Relaxed structures: Im-3m Na(110) on Cmcm ScGe(010)

10 cells of Na(110) on 8 of ScGe(010), with [3-3-1] along [201]; the film is strained by +0.7% and −3.3% in the plane and +0.7% along its normal. The learned potential PET-MAD placed the film on the substrate, for up to three pairs of terminations. DFT then relaxed up to 6 Å on each side of the interface, with the rest of the substrate held and the rest of the film rigid, and the same atoms of each slab alone.

The interface (Ge48Na40Sc48), relaxed in r2SCAN+rVV10:
136
Lattice="3.7582 8.0175 0 -11.2747 8.0175 0 0 0 38.4" pbc="T T F"
Sc -4.707 4.014 7.103
Sc -0.949 4.014 7.103
Sc -8.466 8.022 7.103
Sc -4.707 8.022 7.103
Sc -0.949 8.022 7.103
Sc 2.809 8.022 7.103
Sc -8.466 12.031 7.103
Sc -4.707 12.031 7.103
Ge 0.929 2.009 7.337
Ge -6.587 6.018 7.337
Ge -2.829 6.018 7.337
Ge 0.93 6.018 7.337
Ge -6.587 10.026 7.337
Ge -2.829 10.026 7.337
Ge 0.929 10.026 7.337
Ge -6.587 14.035 7.337
Ge -0.947 2.005 9.235
Ge -4.706 6.013 9.235
Ge -0.947 6.013 9.235
Ge 2.811 6.013 9.235
Ge -8.464 10.022 9.235
Ge -4.706 10.022 9.235
Ge -0.947 10.022 9.235
Ge -4.706 14.031 9.235
Sc -2.826 4.009 9.708
Sc 0.932 4.009 9.708
Sc -10.343 8.018 9.708
Sc -6.585 8.018 9.708
Sc -2.826 8.018 9.708
Sc 0.932 8.018 9.708
Sc -6.585 12.026 9.708
Sc -2.826 12.026 9.708
Sc -0.94 2.004 11.979
Sc -8.456 6.013 11.979
Sc -4.698 6.013 11.979
Sc -0.94 6.013 11.979
Sc 2.819 6.013 11.979
Sc -8.456 10.022 11.979
Sc -4.698 10.022 11.979
Sc -0.94 10.022 11.979
Ge -2.819 4.009 12.451
Ge 0.94 4.009 12.451
Ge -10.335 8.017 12.451
Ge -6.577 8.017 12.451
Ge -2.819 8.017 12.451
Ge 0.94 8.017 12.451
Ge -6.577 12.026 12.451
Ge -2.819 12.026 12.451
Ge -4.698 4.009 14.255
Ge -0.94 4.009 14.255
Ge -8.456 8.017 14.255
Ge -4.698 8.017 14.255
Ge -0.94 8.017 14.255
Ge 2.819 8.017 14.255
Ge -8.456 12.026 14.255
Ge -4.698 12.026 14.255
Sc -2.819 2.004 14.727
Sc 0.94 2.004 14.727
Sc -6.577 6.013 14.727
Sc -2.819 6.013 14.727
Sc 0.94 6.013 14.727
Sc -6.577 10.022 14.727
Sc -2.819 10.022 14.727
Sc -6.577 14.03 14.727
Sc -4.709 4.028 17.016
Sc -0.952 4.026 16.999
Sc -8.444 7.998 17.006
Sc -4.692 8.001 17.019
Sc -0.949 8.003 17.02
Sc 2.81 7.997 16.991
Sc -8.448 12.047 16.992
Sc -4.692 12.045 17.028
Ge 0.939 2.005 17.43
Ge -6.575 6.017 17.495
Ge -2.821 6.011 17.49
Ge 0.933 6.009 17.476
Ge -6.562 10.026 17.463
Ge -2.822 10.023 17.482
Ge 0.92 10.02 17.456
Ge -6.569 14.034 17.483
Ge -0.937 2.004 19.276
Ge -8.463 10.024 19.285
Ge 2.811 6.015 19.401
Ge -4.71 10.028 19.445
Ge -0.929 10.018 19.431
Ge -4.695 6.014 19.525
Ge -0.922 6.01 19.509
Sc -2.808 3.994 19.623
Sc 0.932 3.984 19.603
Sc -10.344 8.043 19.598
Sc -6.589 8.031 19.636
Sc -2.799 8.013 19.644
Sc 0.971 8.018 19.628
Sc -6.616 12.035 19.645
Sc -2.835 12.032 19.65
Ge -4.721 14.039 19.58
Na -0.942 2.108 22.305
Na -8.266 9.915 22.311
Na 1.65 5.489 22.41
Na -2.442 5.7 22.437
Na -6.579 6.279 22.453
Na -4.208 8.827 22.52
Na -1.214 11.216 22.487
Na -6.592 14.718 22.533
Na -0.373 8.243 22.637
Na -5.081 11.78 22.589
Na 2.232 7.674 25.342
Na -2.996 2.848 25.409
Na -0.391 5.231 25.406
Na -4.524 6.046 25.427
Na -6.1 9.245 25.423
Na -10.176 10.036 25.354
Na -7.544 12.442 25.353
Na -8.62 6.834 25.507
Na -2 8.453 25.543
Na -3.333 11.651 25.497
Na -0.96 2.454 28.359
Na 1.671 4.859 28.359
Na -2.463 5.661 28.359
Na -6.597 6.463 28.359
Na 0.168 8.066 28.359
Na -3.966 8.868 28.359
Na -8.101 9.67 28.359
Na -1.336 11.273 28.359
Na -5.47 12.075 28.359
Na -6.973 15.282 28.359
Na -3.027 2.859 31.334
Na -0.396 5.264 31.334
Na -4.53 6.066 31.334
Na -8.664 6.868 31.334
Na 2.235 7.67 31.334
Na -1.899 8.471 31.334
Na -6.033 9.273 31.334
Na -10.167 10.075 31.334
Na -3.403 11.678 31.334
Na -7.537 12.48 31.334

The strained slab of Im-3m Na(110) alone (Na40), relaxed in r2SCAN+rVV10:
40
Lattice="3.7582 8.0175 0 -11.2747 8.0175 0 0 0 22.4" pbc="T T F"
Na -0.962 2.461 6.782
Na 1.668 4.876 6.788
Na -2.469 5.67 6.778
Na -6.598 6.472 6.794
Na 0.165 8.07 6.782
Na -3.963 8.875 6.787
Na -8.102 9.684 6.775
Na -1.333 11.28 6.795
Na -5.465 12.079 6.786
Na -6.967 15.288 6.784
Na -3.03 2.869 9.705
Na -0.402 5.272 9.699
Na -4.527 6.08 9.706
Na -8.668 6.884 9.704
Na 2.233 7.683 9.7
Na -1.899 8.482 9.698
Na -6.041 9.29 9.697
Na -10.168 10.089 9.7
Na -3.405 11.691 9.703
Na -7.537 12.491 9.701
Na -0.961 2.463 12.65
Na 1.669 4.868 12.65
Na -2.465 5.67 12.65
Na -6.599 6.472 12.65
Na 0.166 8.075 12.65
Na -3.968 8.877 12.65
Na -8.102 9.679 12.65
Na -1.337 11.282 12.65
Na -5.471 12.084 12.65
Na -6.975 15.291 12.65
Na -3.028 2.868 15.625
Na -0.397 5.273 15.625
Na -4.532 6.075 15.625
Na -8.666 6.877 15.625
Na 2.233 7.679 15.625
Na -1.901 8.48 15.625
Na -6.035 9.282 15.625
Na -10.169 10.084 15.625
Na -3.404 11.687 15.625
Na -7.538 12.489 15.625
